Relaxed surfaces of NbGaRh2 (I4/mmm)

Miller indices refer to the conventional cell with roughly a = 3.9 Å, c = 7.5 Å. A slab's termination, or an adsorbate's site, needn't be the most stable one. Unless it was free, the lattice is the bulk crystal's, which may come from another functional.

A (112) slab (4 Ga, 4 Nb and 8 Rh atoms), relaxed in r2SCAN:
16
Lattice="4.6362 0 0 0 5.6617 0 0 0 21.5056" pbc="T T F"
Ga 0.248 2.831 7.22
Nb 0.276 0 7.504
Rh 2.591 1.456 7.488
Rh 2.591 4.206 7.488
Ga 2.859 0 9.58
Rh 0.522 1.428 9.608
Nb 2.877 2.831 9.621
Rh 0.522 4.233 9.608
Nb 1.21 0 11.885
Rh 3.565 1.403 11.897
Ga 1.227 2.831 11.926
Rh 3.565 4.259 11.897
Rh 1.496 1.375 14.018
Nb 3.81 2.831 14.002
Rh 1.496 4.287 14.018
Ga 3.839 0 14.286

A (112) slab with H added as an adsorbate (8 Ga, 1 H, 8 Nb and 16 Rh atoms), relaxed in r2SCAN with the first 16 atoms held:
33
Lattice="4.6362 5.6617 0 -4.6362 5.6617 0 0 0 21.5056" pbc="T T F"
Ga 0.248 2.831 5.97
Ga 0.248 8.493 5.97
Rh -2.045 4.206 6.238
Rh 2.591 4.206 6.238
Rh -2.045 7.118 6.238
Rh 2.591 7.118 6.238
Nb -4.36 5.662 6.254
Nb 0.276 5.662 6.254
Ga -1.777 5.662 8.33
Ga 2.859 5.662 8.33
Rh 0.522 1.428 8.358
Nb -1.76 2.831 8.371
Rh 0.522 4.233 8.358
Rh 0.522 7.09 8.358
Nb -1.76 8.493 8.371
Rh 0.522 9.895 8.358
Rh -1.071 1.406 10.642
Rh -1.071 4.256 10.642
Nb -3.448 5.656 10.634
Nb 1.189 5.667 10.634
Ga 1.229 2.831 10.671
Rh -1.077 7.071 10.656
Ga 1.229 8.493 10.65
Rh -1.077 9.914 10.655
Nb -0.753 2.831 12.772
Rh -3.038 4.276 12.757
Rh 1.563 4.282 12.785
Rh -3.073 7.041 12.785
Rh 1.598 7.049 12.756
Nb -0.684 8.492 12.782
Ga -0.706 5.663 13.035
Ga 3.93 5.662 13.034
H 2.226 2.822 13.811
